Relaxed point defects in ScMgNaGe2Se6 (P312)

Each is one defect in a periodic cell, named by the atoms that it adds and removes. Nearby atoms may have rearranged, and its site needn't be the most stable one. Unless it was free, the lattice is the bulk crystal's, which may come from another functional.

One interstitial Se atom (Ge10Mg5Na5Sc5Se31, charge +3, atomic moments summing to 0.7 μB), loosely relaxed in r2SCAN+rVV10:
56
Lattice="-3.305 -5.7244 7.3672 -9.915 5.7244 0 0 -11.4488 -7.3672" pbc="T T T"
Na -3.269 -9.598 -7.329
Se -1.038 -9.502 -5.337
Se -4.442 -7.768 -5.334
Se -7.602 -5.772 -5.313
Ge -3.257 -5.803 -4.825
Ge -9.878 -5.794 -4.735
Sc -6.554 -7.604 -3.692
Sc -3.29 -13.326 -3.611
Mg -3.154 -9.533 -3.632
Mg -6.726 -3.745 -3.648
Sc -9.916 -1.908 -3.643
Ge -3.217 -5.721 -2.461
Ge -6.685 -11.443 -2.363
Ge -9.921 -5.605 -2.354
Se -12.125 -9.504 -2.007
Se -5.539 -5.664 -1.974
Se -5.418 -1.973 -1.984
Se -8.815 -0.062 -1.964
Se -8.991 -11.534 -1.914
Se -2.073 -7.68 -1.862
Se -2.113 -3.709 -1.949
Se -5.371 -13.319 -1.783
Se -2.293 -11.493 -1.83
Se -5.609 -9.366 -1.762
Se -8.682 -7.606 -1.752
Se -8.803 -3.629 -1.831
Na -10.044 -9.651 0.013
Na -3.269 -9.557 0.037
Se -6.818 -7.539 0.025
Na -9.836 1.924 0.015
Na -6.578 -3.658 0.053
Se -4.616 -7.633 1.819
Se -7.67 -5.871 1.814
Se -10.987 -0.146 1.817
Se -4.295 -11.534 1.939
Se -11.177 -7.742 1.909
Se -11 -3.725 1.885
Se -4.423 -3.617 1.964
Se -1.169 -1.989 2.044
Se -7.765 -1.892 2.027
Se -7.774 -9.547 2.055
Se -4.299 0.006 2.08
Se -7.755 2.036 2.087
Ge -10.012 -5.789 2.42
Ge -3.349 -5.664 2.404
Ge -6.582 0.063 2.631
Mg -10.033 1.685 3.592
Mg -3.233 -9.666 3.703
Sc -9.934 -1.936 3.658
Sc -6.603 -7.694 3.765
Mg -6.485 -3.602 3.817
Ge -3.345 -5.774 4.777
Ge -9.838 -5.716 4.799
Se -5.636 -5.738 5.339
Se -12.066 -1.99 5.341
Se -8.78 -3.709 5.379

One interstitial Se atom (Ge10Mg5Na5Sc5Se31, charge +1, atomic moments summing to 0.6 μB), loosely relaxed in r2SCAN+rVV10:
56
Lattice="-3.305 -5.7244 7.3672 -9.915 5.7244 0 0 -11.4488 -7.3672" pbc="T T T"
Se -4.374 -7.669 -5.528
Se -1.067 -9.409 -5.431
Se -7.598 -5.739 -5.446
Ge -9.895 -5.712 -4.935
Ge -3.19 -5.748 -4.848
Sc -6.448 -7.626 -3.878
Mg -3.266 -9.565 -3.721
Mg -6.632 -3.8 -3.63
Sc -9.889 -1.892 -3.628
Ge -9.962 -5.608 -2.574
Ge -6.584 -11.427 -2.543
Ge -3.264 -5.737 -2.485
Ge -6.585 0.001 -2.424
Se -8.714 -7.667 -2.315
Se -8.88 -11.476 -1.971
Se -12.072 -9.439 -2.021
Se -5.465 -9.412 -2.048
Se -5.576 -5.784 -2.024
Se -5.365 -13.359 -1.933
Se -2.288 -11.51 -1.947
Se -2.102 -7.713 -1.939
Se -8.792 -3.713 -1.881
Se -2.178 -3.733 -1.896
Se -5.411 -1.974 -1.892
Se -8.886 -0.05 -1.889
Se -7.942 -7.562 -0.062
Na -6.531 -15.284 -0.02
Na -10.038 -9.556 -0.005
Na -3.316 -9.512 -0.004
Na -6.548 -3.878 0.028
Na -9.892 1.91 0.002
Se -1.164 -1.961 1.929
Se -10.937 -0.138 1.883
Se -4.289 -0.056 1.909
Se -7.707 1.993 1.92
Se -4.223 -11.488 1.967
Se -11.097 -7.69 2.02
Se -4.513 -7.717 1.991
Se -10.998 -3.724 1.97
Se -4.385 -3.732 1.957
Se -7.766 -1.991 1.957
Se -7.709 -9.479 2.081
Se -7.605 -5.729 2.103
Ge -3.303 -5.76 2.5
Ge -6.583 -0.017 2.466
Ge -9.938 -5.727 2.587
Sc -3.291 -1.906 3.644
Mg -9.968 1.731 3.56
Mg -3.264 -9.531 3.722
Sc -9.881 -1.934 3.698
Sc -6.575 -7.641 3.791
Mg -6.532 -3.74 3.769
Ge -3.268 -5.741 4.859
Se -5.552 -5.756 5.445
Se -11.991 -1.959 5.443
Se -8.782 -3.705 5.464

One interstitial Se atom (Ge10Mg5Na5Sc5Se31, charge -1, atomic moments summing to 0.7 μB), relaxed in r2SCAN+rVV10:
56
Lattice="-3.305 -5.7244 7.3672 -9.915 5.7244 0 0 -11.4488 -7.3672" pbc="T T T"
Se -4.443 -7.727 -5.334
Se -7.436 -5.827 -5.295
Ge -9.847 -5.695 -5.169
Se -1.304 -9.305 -5.046
Ge -3.293 -5.744 -4.789
Mg -6.61 -3.847 -3.65
Sc -6.57 -7.647 -3.611
Sc -9.901 -1.882 -3.566
Mg -3.397 -9.545 -3.503
Ge -9.918 -5.743 -2.735
Ge -6.582 -11.498 -2.525
Se -11.863 -9.326 -2.402
Ge -3.293 -5.72 -2.421
Se -5.372 -13.458 -2.021
Se -8.88 -11.509 -2.004
Se -2.273 -11.504 -2.016
Se -8.721 -7.686 -2.037
Se -8.809 -3.777 -1.986
Se -5.445 -2.013 -1.961
Se -5.578 -5.805 -1.858
Se -2.21 -3.692 -1.91
Se -8.86 -0.027 -1.892
Se -5.536 -9.496 -1.849
Se -2.109 -7.654 -1.813
Se -3.247 -15.967 -0.063
Na -6.422 -15.26 -0.003
Na -10.038 -9.565 -0.05
Na -3.284 -9.601 0.045
Na -6.635 -3.84 0
Na -9.907 1.86 0.001
Se -1.152 -1.986 1.837
Se -7.734 -9.501 1.94
Se -7.658 -5.831 1.884
Se -7.799 -1.975 1.93
Se -4.304 0.002 1.896
Se -7.619 2.011 1.886
Se -4.295 -11.453 2.048
Se -11.139 -7.728 1.984
Se -4.47 -7.702 2.01
Se -4.415 -3.766 1.956
Se -11.012 -3.748 1.954
Se -10.946 -0.112 1.963
Ge -9.929 -5.769 2.498
Ge -6.581 -0.024 2.471
Ge -3.305 -5.738 2.681
Sc -3.285 -1.866 3.546
Mg -9.727 1.867 3.505
Sc -6.629 -7.686 3.626
Mg -6.61 -3.86 3.621
Mg -3.315 -9.525 3.724
Sc -9.925 -1.934 3.679
Ge -9.885 -5.741 4.863
Ge -3.344 -5.723 5.112
Se -5.756 -5.828 5.273
Se -8.763 -3.733 5.392
Se -12.009 -2.021 5.42

Na in place of one Sc atom (Ge10Mg5Na6Sc4Se30, charge -2), relaxed in r2SCAN+rVV10:
55
Lattice="-3.305 -5.7244 7.3672 -9.915 5.7244 0 0 -11.4488 -7.3672" pbc="T T T"
Se -1.175 -9.511 -5.55
Se -7.647 -5.778 -5.451
Se -4.467 -7.663 -5.428
Ge -9.951 -5.682 -4.881
Sc -3.286 -13.332 -3.662
Mg -3.209 -9.484 -3.699
Sc -6.595 -7.611 -3.723
Mg -6.69 -3.772 -3.69
Na -9.903 -1.912 -3.682
Ge -6.617 -11.441 -2.529
Ge -3.286 -5.797 -2.504
Ge -9.86 -5.69 -2.506
Se -5.43 -13.406 -1.96
Se -8.916 -11.503 -1.979
Se -2.265 -11.489 -1.966
Se -5.499 -9.444 -2.002
Se -8.727 -7.729 -2.032
Se -5.609 -5.747 -2.026
Se -12.109 -9.431 -1.927
Se -2.216 -3.742 -1.945
Se -5.438 -1.943 -1.925
Se -2.194 -7.724 -1.844
Se -8.734 -3.792 -1.828
Se -8.88 0.057 -1.828
Na -9.837 -9.543 -0.012
Na -3.343 -9.512 -0.007
Na -6.565 -3.884 0.01
Na -3.352 1.896 -0.015
Na -9.929 1.961 0.008
Se -4.322 -11.412 1.827
Se -11.002 -7.711 1.824
Se -7.798 -1.975 1.931
Se -7.705 2.001 1.924
Se -7.739 -9.44 2.014
Se -4.489 -7.689 1.994
Se -7.588 -5.753 2.026
Se -11.012 -3.74 1.953
Se -4.405 -3.701 1.972
Se -1.18 -1.992 1.998
Se -4.315 -0.052 1.957
Se -10.934 -0.046 1.953
Ge -6.534 -11.427 2.494
Ge -9.92 -5.786 2.5
Ge -3.314 -5.724 2.523
Ge -6.611 -0.015 2.479
Mg -3.311 -9.65 3.685
Sc -6.629 -7.655 3.718
Mg -6.609 -3.82 3.689
Sc -9.928 -1.937 3.659
Mg -9.911 1.908 3.672
Ge -9.972 -5.714 4.875
Ge -3.297 -5.712 4.882
Se -5.592 -5.774 5.43
Se -8.785 -3.706 5.367
Se -12.036 -1.961 5.4

Na in place of one Sc atom (Ge10Mg5Na6Sc4Se30, charge -1, atomic moments summing to 0.6 μB), relaxed in r2SCAN+rVV10:
55
Lattice="-3.305 -5.7244 7.3672 -9.915 5.7244 0 0 -11.4488 -7.3672" pbc="T T T"
Se -1.179 -9.494 -5.55
Se -4.489 -7.641 -5.446
Se -7.659 -5.765 -5.431
Ge -9.966 -5.671 -4.89
Sc -3.295 -13.342 -3.652
Mg -3.238 -9.505 -3.704
Sc -6.608 -7.627 -3.732
Mg -6.678 -3.783 -3.67
Na -9.885 -1.927 -3.7
Ge -6.614 -11.446 -2.528
Ge -3.279 -5.799 -2.479
Ge -9.867 -5.687 -2.485
Se -8.91 -11.511 -1.98
Se -2.265 -11.495 -1.951
Se -5.499 -9.443 -2.007
Se -8.731 -7.722 -2.041
Se -5.599 -5.764 -2.026
Se -5.428 -13.407 -1.947
Se -12.1 -9.43 -1.926
Se -2.179 -7.736 -1.875
Se -2.215 -3.746 -1.942
Se -5.446 -1.936 -1.93
Se -8.728 -3.796 -1.82
Se -8.887 0.044 -1.846
Na -9.817 -9.559 -0.02
Na -3.356 -9.495 -0.011
Na -6.535 -3.883 0.017
Na -3.374 1.886 -0.016
Na -9.927 1.975 0.009
Se -4.329 -11.404 1.846
Se -10.999 -7.706 1.802
Se -11.012 -3.744 1.945
Se -7.799 -1.977 1.924
Se -10.936 -0.051 1.936
Se -7.703 1.995 1.921
Se -4.49 -7.688 1.999
Se -7.584 -5.753 2.023
Se -4.397 -3.701 1.975
Se -1.182 -1.982 2.01
Se -4.315 -0.052 1.963
Se -7.756 -9.439 2.056
Ge -6.544 -11.432 2.482
Ge -9.913 -5.784 2.476
Ge -3.309 -5.724 2.527
Ge -6.613 -0.022 2.478
Sc -9.927 -1.925 3.647
Mg -3.305 -9.613 3.694
Sc -6.617 -7.636 3.734
Mg -6.603 -3.816 3.684
Mg -9.913 1.9 3.667
Ge -9.977 -5.713 4.877
Ge -3.292 -5.709 4.887
Se -8.786 -3.712 5.344
Se -5.585 -5.777 5.446
Se -12.028 -1.958 5.401

Na in place of one Ge atom (Ge9Mg5Na6Sc5Se30, charge +1), loosely relaxed in r2SCAN+rVV10:
55
Lattice="-3.305 -5.7244 7.3672 -9.915 5.7244 0 0 -11.4488 -7.3672" pbc="T T T"
Na -9.94 -5.049 -6.56
Se -4.831 -7.295 -5.634
Se -6.926 -6.016 -5.456
Se -1.865 -8.973 -5.34
Se -10.849 -7.308 -4.843
Sc -10.093 -1.92 -3.926
Mg -6.379 -3.871 -3.793
Sc -3.332 -13.382 -3.526
Mg -9.832 -9.611 -3.534
Mg -3.276 -9.741 -3.384
Sc -6.585 -7.72 -3.441
Ge -10.125 -6.123 -2.893
Se -8.922 -4.104 -2.853
Ge -3.242 -5.743 -2.481
Ge -6.687 -0.095 -2.546
Ge -6.611 -11.53 -2.405
Se -8.965 -0.191 -2.002
Se -8.9 -11.571 -1.857
Se -8.696 -7.679 -1.857
Se -2.05 -7.665 -1.867
Se -5.522 -5.77 -1.89
Se -2.17 -3.713 -1.909
Se -5.46 -2.026 -1.948
Se -5.459 -13.496 -1.829
Se -2.249 -11.587 -1.766
Se -12.099 -9.496 -1.768
Se -5.478 -9.513 -1.813
Na -6.842 -3.807 -0.091
Na -9.701 -9.527 0.039
Na -9.803 1.758 0.025
Na -3.652 1.809 0.02
Na -3.227 -9.348 0.07
Se -4.277 -11.295 1.877
Se -11.081 -7.755 1.892
Se -7.546 -9.256 1.958
Se -4.46 -7.611 2.025
Se -7.6 -5.758 1.986
Se -11.007 -3.719 1.978
Se -4.366 -3.643 1.987
Se -7.82 -1.993 2.012
Se -4.332 -0.094 2.107
Se -10.89 0.023 2.06
Se -7.677 1.983 2.081
Ge -6.544 -11.302 2.499
Ge -9.92 -5.768 2.463
Ge -3.286 -5.651 2.528
Ge -6.623 -0.06 2.605
Mg -3.293 -9.544 3.738
Mg -6.625 -3.811 3.72
Sc -9.933 -1.941 3.728
Sc -6.561 -7.563 3.786
Ge -3.288 -5.738 4.88
Se -8.903 -3.796 5.398
Se -5.569 -5.746 5.529
Se -12.037 -1.977 5.48

Na in place of one Ge atom (Ge9Mg5Na6Sc5Se30, charge +3), loosely relaxed in r2SCAN+rVV10:
55
Lattice="-3.305 -5.7244 7.3672 -9.915 5.7244 0 0 -11.4488 -7.3672" pbc="T T T"
Na -9.882 -5.172 -6.821
Se -5.153 -7.277 -5.664
Se -1.689 -8.849 -5.499
Se -7.114 -5.94 -5.297
Se -10.85 -7.18 -4.892
Ge -3.477 -5.717 -4.876
Mg -6.334 -3.821 -3.772
Sc -9.87 -1.935 -3.698
Sc -3.335 -13.37 -3.621
Mg -9.857 -9.628 -3.546
Mg -3.35 -9.662 -3.375
Sc -6.666 -7.739 -3.336
Ge -10.148 -6.128 -2.871
Se -8.877 -4.14 -2.735
Ge -3.238 -5.774 -2.492
Ge -6.594 -11.521 -2.436
Se -2.134 -3.75 -2.005
Se -5.427 -2.007 -1.96
Se -8.938 -0.082 -2.021
Se -5.453 -13.515 -1.935
Se -8.877 -11.585 -1.885
Se -12.083 -9.445 -1.879
Se -2.056 -7.723 -1.936
Se -5.502 -5.766 -1.869
Se -2.302 -11.549 -1.83
Se -8.77 -7.688 -1.796
Se -5.494 -9.514 -1.749
Na -6.818 -3.809 -0.098
Na -3.649 1.849 -0.085
Na -9.746 -9.599 0.044
Na -3.183 -9.442 0.064
Na -9.885 1.946 0.066
Se -4.677 -12.229 1.523
Se -7.48 -9.312 1.873
Se -11.091 -7.75 1.896
Se -7.595 -5.793 1.926
Se -4.352 -3.668 1.896
Se -7.756 -1.937 1.947
Se -4.414 -7.699 2.017
Se -11.04 -3.735 1.978
Se -10.858 0.022 1.971
Se -4.274 0.051 2.072
Se -7.735 2.028 2.106
Ge -9.904 -5.767 2.437
Ge -3.247 -5.677 2.43
Ge -6.598 0.018 2.572
Mg -6.605 -3.82 3.634
Sc -6.547 -7.567 3.742
Sc -9.867 -1.902 3.657
Mg -3.123 -9.335 3.875
Ge -9.935 -5.794 4.792
Ge -3.263 -5.701 4.783
Se -8.881 -3.762 5.334
Se -5.53 -5.756 5.473
Se -11.942 -1.855 5.523

Na in place of one Ge atom (Ge9Mg5Na6Sc5Se30, charge -1), relaxed in r2SCAN+rVV10:
55
Lattice="-3.305 -5.7244 7.3672 -9.915 5.7244 0 0 -11.4488 -7.3672" pbc="T T T"
Na -3.222 -9.434 -7.259
Na -9.883 -5.703 -6.964
Se -4.506 -7.678 -5.372
Se -1.059 -9.593 -5.092
Se -7.766 -5.721 -5.094
Ge -3.304 -5.745 -4.79
Sc -3.265 -13.324 -3.698
Mg -9.86 -9.518 -3.661
Mg -3.315 -9.557 -3.639
Sc -6.652 -7.608 -3.626
Mg -6.636 -3.805 -3.62
Sc -9.91 -1.961 -3.607
Ge -9.906 -5.725 -3.547
Ge -6.588 -11.435 -2.512
Ge -6.616 0.004 -2.454
Ge -3.314 -5.745 -2.424
Se -2.137 -11.501 -2.19
Se -8.831 -7.555 -2.157
Se -8.887 -3.873 -2.137
Se -5.415 -13.409 -1.958
Se -8.894 -11.481 -1.949
Se -12.138 -9.479 -1.905
Se -5.505 -9.445 -1.892
Se -5.593 -5.778 -1.855
Se -2.196 -3.708 -1.927
Se -5.418 -1.957 -1.899
Se -8.9 -0.036 -1.874
Se -2.109 -7.676 -1.844
Na -3.204 -9.737 -0.048
Na -9.815 -9.459 0.016
Na -6.801 -3.824 -0.043
Na -9.992 1.943 0.093
Se -4.498 -7.731 1.948
Se -4.432 -3.713 1.891
Se -4.324 -0.065 1.895
Se -7.695 2.013 1.923
Se -4.322 -11.516 2.003
Se -7.713 -9.443 2.03
Se -11.104 -7.667 1.96
Se -7.621 -5.76 2.016
Se -11.03 -3.708 2.014
Se -7.814 -1.961 1.99
Se -10.92 -0.063 1.96
Se -1.065 -1.86 2.24
Ge -3.329 -5.729 2.385
Ge -9.927 -5.731 2.549
Ge -6.597 0.013 2.484
Mg -3.318 -9.587 3.716
Sc -6.62 -7.64 3.72
Mg -6.606 -3.789 3.699
Sc -9.911 -1.908 3.727
Ge -3.314 -5.708 4.732
Se -5.579 -5.751 5.443
Se -12.072 -1.936 5.429
Se -8.796 -3.708 5.453

Na in place of one Ge atom (Ge9Mg5Na6Sc5Se30, charge -3), relaxed in r2SCAN+rVV10:
55
Lattice="-3.305 -5.7244 7.3672 -9.915 5.7244 0 0 -11.4488 -7.3672" pbc="T T T"
Na -9.878 -5.726 -6.782
Se -4.447 -7.705 -5.333
Se -1.132 -9.413 -5.22
Se -7.524 -5.732 -5.248
Ge -3.28 -5.753 -4.77
Sc -3.215 -13.298 -3.694
Mg -3.248 -9.585 -3.657
Mg -9.85 -9.471 -3.665
Sc -6.689 -7.573 -3.656
Mg -6.677 -3.842 -3.647
Sc -9.923 -2.023 -3.644
Ge -9.889 -5.731 -3.51
Ge -6.564 -11.433 -2.54
Ge -3.314 -5.761 -2.402
Se -2.274 -11.512 -2.132
Se -8.731 -7.71 -2.089
Se -8.799 -3.727 -2.09
Se -5.464 -13.447 -2.006
Se -8.879 -11.507 -1.992
Se -5.453 -9.459 -1.954
Se -2.228 -3.699 -1.897
Se -5.431 -1.932 -1.905
Se -8.93 0.022 -1.901
Se -12.129 -9.466 -1.844
Se -2.09 -7.672 -1.801
Se -5.593 -5.774 -1.839
Na -3.246 -9.74 -0.062
Na -9.747 -9.532 0.022
Na -6.8 -3.812 -0.045
Na -6.52 -15.125 0.101
Na -10.013 1.913 0.097
Se -4.316 -0.079 1.84
Se -11.098 -7.679 1.909
Se -4.521 -3.734 1.936
Se -7.688 2.006 1.877
Se -4.503 -7.709 1.992
Se -7.642 -5.759 2.032
Se -11.031 -3.706 1.997
Se -7.837 -1.946 1.971
Se -10.959 -0.094 1.963
Se -4.294 -11.427 2.055
Se -7.665 -9.431 2.054
Se -1.178 -2.061 2.129
Ge -3.356 -5.702 2.439
Ge -9.957 -5.747 2.534
Ge -6.579 0.02 2.456
Mg -3.331 -9.547 3.74
Sc -6.634 -7.636 3.746
Mg -6.638 -3.794 3.702
Sc -9.924 -1.896 3.709
Ge -3.31 -5.672 4.794
Ge -9.96 -5.712 4.9
Se -8.816 -3.707 5.43
Se -12.076 -1.925 5.439
Se -5.582 -5.757 5.478

Na in place of one Ge atom (Ge9Mg5Na6Sc5Se30, charge -2, atomic moments summing to 0.7 μB), relaxed in r2SCAN+rVV10:
55
Lattice="-3.305 -5.7244 7.3672 -9.915 5.7244 0 0 -11.4488 -7.3672" pbc="T T T"
Na -9.877 -5.708 -6.868
Se -4.471 -7.693 -5.361
Se -1.099 -9.509 -5.151
Se -7.652 -5.718 -5.164
Ge -3.293 -5.75 -4.775
Sc -3.221 -13.31 -3.715
Mg -3.287 -9.568 -3.652
Mg -9.857 -9.496 -3.674
Sc -6.67 -7.586 -3.652
Mg -6.649 -3.822 -3.63
Sc -9.922 -1.999 -3.628
Ge -9.895 -5.725 -3.502
Ge -6.572 -11.439 -2.533
Ge -6.644 0.006 -2.455
Ge -3.314 -5.752 -2.409
Se -2.201 -11.502 -2.165
Se -8.783 -7.629 -2.129
Se -8.841 -3.81 -2.112
Se -5.43 -13.429 -1.993
Se -8.884 -11.486 -1.98
Se -12.128 -9.466 -1.875
Se -5.481 -9.455 -1.93
Se -2.216 -3.703 -1.902
Se -5.428 -1.944 -1.895
Se -8.922 -0.007 -1.885
Se -2.103 -7.678 -1.824
Se -5.594 -5.781 -1.847
Na -3.235 -9.745 -0.061
Na -9.777 -9.497 0.022
Na -6.799 -3.824 -0.041
Na -6.506 -15.134 0.097
Na -10.003 1.934 0.098
Se -11.102 -7.675 1.94
Se -4.482 -3.732 1.92
Se -4.317 -0.068 1.861
Se -7.689 2.01 1.897
Se -4.31 -11.464 2.036
Se -7.69 -9.439 2.049
Se -4.504 -7.723 1.979
Se -7.634 -5.76 2.03
Se -11.034 -3.707 2.001
Se -7.827 -1.952 1.976
Se -10.941 -0.082 1.956
Se -1.113 -1.965 2.171
Ge -3.342 -5.72 2.419
Ge -9.945 -5.737 2.547
Ge -6.586 0.016 2.465
Mg -3.327 -9.566 3.734
Sc -6.629 -7.637 3.743
Mg -6.622 -3.79 3.701
Sc -9.92 -1.903 3.714
Ge -3.313 -5.682 4.77
Se -8.808 -3.711 5.437
Se -12.075 -1.926 5.432
Se -5.582 -5.755 5.467

Na in place of one Se atom (Ge10Mg5Na6Sc5Se29, charge +1), relaxed in r2SCAN+rVV10:
55
Lattice="-3.305 -5.7244 7.3672 -9.915 5.7244 0 0 -11.4488 -7.3672" pbc="T T T"
Se -4.495 -7.632 -5.405
Se -7.655 -5.731 -5.442
Se -1.166 -9.382 -5.305
Ge -9.917 -5.692 -4.83
Sc -3.342 -13.315 -3.673
Mg -3.407 -9.448 -3.676
Sc -6.577 -7.595 -3.737
Mg -6.526 -3.885 -3.67
Mg -9.899 -9.512 -3.644
Sc -9.83 -2.117 -3.352
Ge -3.178 -5.676 -2.945
Ge -6.655 -11.392 -2.462
Ge -9.913 -5.754 -2.456
Ge -6.676 0.013 -2.449
Se -5.427 -5.778 -2.111
Se -2.144 -7.646 -2.016
Se -2.22 -3.696 -1.997
Se -9.002 -0.001 -1.951
Se -5.497 -13.4 -1.935
Se -8.933 -11.468 -1.874
Se -2.316 -11.411 -1.926
Se -12.131 -9.376 -1.902
Se -5.539 -9.396 -1.913
Se -8.698 -7.683 -1.935
Se -5.49 -1.947 -1.909
Se -8.705 -3.821 -1.784
Na -3.31 -9.272 -0.005
Na -6.424 -3.968 0.017
Na -3.455 -13.215 0.08
Na -9.845 -9.449 0.063
Na -10.029 1.921 0.056
Na -3.465 1.904 0.057
Ge -6.253 -11.425 1.987
Se -7.722 -9.416 2.007
Se -4.512 -7.665 2.048
Se -11.224 -7.629 2.04
Se -7.697 -5.73 1.992
Se -4.433 -3.703 2.039
Se -7.83 -1.979 2.004
Se -1.223 -1.908 1.995
Se -10.949 -0.014 2.038
Se -4.369 -0.036 2.006
Se -7.758 2.012 1.96
Se -11.164 -3.681 2.053
Ge -6.67 0.005 2.543
Ge -9.982 -5.666 2.561
Ge -3.315 -5.7 2.611
Sc -6.686 -7.633 3.712
Mg -6.682 -3.835 3.729
Sc -9.924 -1.862 3.753
Mg -3.249 -9.251 3.936
Ge -3.368 -5.673 4.976
Se -5.665 -5.74 5.485
Se -8.905 -3.696 5.483
Se -11.998 -1.831 5.609

Na in place of one Se atom (Ge10Mg5Na6Sc5Se29, charge +3), relaxed in r2SCAN+rVV10:
55
Lattice="-3.305 -5.7244 7.3672 -9.915 5.7244 0 0 -11.4488 -7.3672" pbc="T T T"
Se -4.617 -7.725 -5.491
Se -7.675 -5.728 -5.388
Se -1.184 -9.363 -5.275
Ge -9.952 -5.703 -4.821
Ge -3.925 -5.686 -4.679
Mg -3.431 -9.551 -3.68
Sc -6.691 -7.685 -3.719
Mg -6.641 -3.742 -3.749
Sc -9.764 -2.131 -3.376
Ge -6.639 -11.421 -2.499
Ge -9.93 -5.775 -2.452
Ge -2.989 -5.68 -2.509
Se -5.409 -5.738 -2.252
Se -5.471 -13.423 -1.973
Se -12.108 -9.4 -1.997
Se -2.099 -7.735 -1.952
Se -5.49 -1.961 -1.999
Se -8.983 0.01 -2.011
Se -8.909 -11.497 -1.919
Se -2.33 -11.44 -1.928
Se -5.531 -9.411 -1.936
Se -8.736 -7.716 -1.915
Se -2.162 -3.609 -1.931
Se -8.707 -3.836 -1.792
Na -3.371 -13.405 -0.019
Na -9.984 -9.575 -0.017
Na -3.335 -9.365 0.009
Na -6.456 -3.85 0.007
Na -3.353 1.825 -0.027
Na -9.918 1.932 0.042
Se -7.765 -9.335 1.844
Se -7.68 -5.787 1.893
Se -7.806 -1.985 1.937
Se -1.218 -1.907 1.93
Se -10.932 -0.048 1.946
Se -4.354 -0.03 1.944
Se -7.765 1.986 1.947
Se -4.504 -7.718 2.031
Se -11.239 -7.616 1.997
Se -11.109 -3.672 1.964
Se -4.416 -3.743 1.979
Ge -9.961 -5.657 2.497
Ge -3.285 -5.735 2.54
Ge -6.646 -0.018 2.506
Sc -3.336 -1.89 3.624
Sc -6.662 -7.549 3.68
Mg -6.649 -3.832 3.663
Sc -9.88 -1.869 3.69
Mg -9.914 1.896 3.669
Mg -3.138 -9.235 3.891
Ge -9.955 -5.694 4.855
Ge -3.314 -5.711 4.901
Se -5.616 -5.785 5.435
Se -8.854 -3.71 5.434
Se -11.932 -1.835 5.575

Na in place of one Se atom (Ge10Mg5Na6Sc5Se29, charge -1), loosely relaxed in r2SCAN+rVV10:
55
Lattice="-3.305 -5.7244 7.3672 -9.915 5.7244 0 0 -11.4488 -7.3672" pbc="T T T"
Na -3.387 -9.481 -7.249
Ge -9.981 -5.665 -5.782
Se -7.483 -5.721 -5.414
Se -4.488 -7.658 -5.345
Se -1.237 -9.019 -5.24
Sc -6.632 -7.56 -3.759
Mg -6.57 -3.914 -3.663
Mg -9.879 -9.552 -3.649
Mg -3.362 -9.427 -3.642
Sc -9.869 -2.075 -3.369
Ge -9.955 -5.772 -3.19
Ge -3.181 -5.737 -2.865
Ge -6.614 -11.408 -2.492
Ge -6.673 0.002 -2.428
Se -2.29 -11.423 -2.139
Se -8.786 -7.625 -2.148
Se -5.437 -5.792 -2.058
Se -8.761 -3.92 -2.034
Se -2.223 -3.721 -1.956
Se -5.503 -13.433 -1.947
Se -8.902 -11.48 -1.899
Se -5.542 -9.411 -1.905
Se -5.506 -1.964 -1.869
Se -8.985 0.022 -1.906
Se -12.135 -9.414 -1.833
Se -2.125 -7.625 -1.841
Na -3.398 -13.158 0.016
Na -9.735 -9.416 0.044
Na -3.335 -9.373 -0.003
Na -6.622 -3.967 -0.012
Na -10.073 1.869 0.099
Se -4.351 -0.081 1.926
Se -7.742 1.973 1.915
Se -11.199 -7.625 2.014
Se -7.696 -5.744 2.044
Se -7.848 -1.991 2.028
Ge -6.229 -11.478 2.053
Se -7.693 -9.434 2.083
Se -4.513 -7.726 2.106
Se -4.55 -3.793 2.052
Se -11.167 -3.706 2.081
Se -1.288 -2.202 2.111
Se -10.991 -0.105 2.062
Ge -6.63 -0.007 2.507
Ge -9.986 -5.696 2.579
Ge -3.356 -5.727 2.658
Sc -3.31 -1.903 3.647
Sc -6.695 -7.673 3.762
Mg -6.686 -3.858 3.761
Sc -9.929 -1.88 3.779
Mg -3.249 -9.274 3.983
Ge -3.378 -5.68 5.036
Se -5.681 -5.767 5.538
Se -8.877 -3.716 5.502
Se -12.003 -1.853 5.638

Na in place of one Se atom (Ge10Mg5Na6Sc5Se29, charge -3), loosely relaxed in r2SCAN+rVV10:
55
Lattice="-3.305 -5.7244 7.3672 -9.915 5.7244 0 0 -11.4488 -7.3672" pbc="T T T"
Ge -9.98 -5.614 -5.787
Se -4.485 -7.613 -5.398
Se -7.476 -5.678 -5.448
Se -1.262 -8.985 -5.282
Sc -6.62 -7.541 -3.822
Mg -9.881 -9.533 -3.696
Mg -3.38 -9.4 -3.693
Mg -6.56 -3.866 -3.693
Sc -9.857 -2.064 -3.365
Ge -9.938 -5.71 -3.202
Ge -3.156 -5.73 -2.884
Ge -6.623 -11.376 -2.547
Se -2.279 -11.409 -2.172
Se -8.786 -7.598 -2.212
Se -5.437 -5.82 -2.13
Se -9.253 0.049 -2.052
Se -5.438 -13.357 -1.973
Se -5.526 -9.394 -1.963
Se -8.762 -3.924 -1.994
Se -2.24 -3.718 -1.956
Se -8.899 -11.356 -1.941
Se -12.127 -9.376 -1.85
Se -2.222 -7.7 -1.9
Se -5.444 -2.183 -1.93
Ge -6.713 -0.003 -1.468
Na -6.606 -4.112 0.007
Na -6.684 -15.118 0.06
Na -3.274 -13.133 0.069
Na -3.267 -9.359 0.085
Na -9.726 -9.303 0.06
Na -10.113 1.807 0.059
Se -7.829 -1.977 1.947
Se -4.343 -0.046 1.885
Se -7.744 1.998 1.858
Ge -6.194 -11.451 2.024
Se -7.653 -9.431 2.019
Se -4.519 -7.707 2.115
Se -4.536 -3.799 2.067
Se -1.281 -2.175 2.067
Se -10.98 -0.082 2.073
Se -11.143 -7.574 2.205
Se -7.784 -5.732 2.247
Se -11.132 -3.75 2.282
Ge -6.641 -0.002 2.441
Ge -3.335 -5.737 2.684
Ge -10 -5.691 3.305
Sc -3.299 -1.88 3.607
Sc -6.756 -7.649 3.798
Mg -6.669 -3.849 3.758
Sc -9.908 -1.917 3.804
Mg -3.266 -9.242 3.984
Ge -3.36 -5.678 5.068
Se -8.713 -3.521 5.407
Se -5.652 -5.749 5.586
Se -11.994 -1.842 5.688
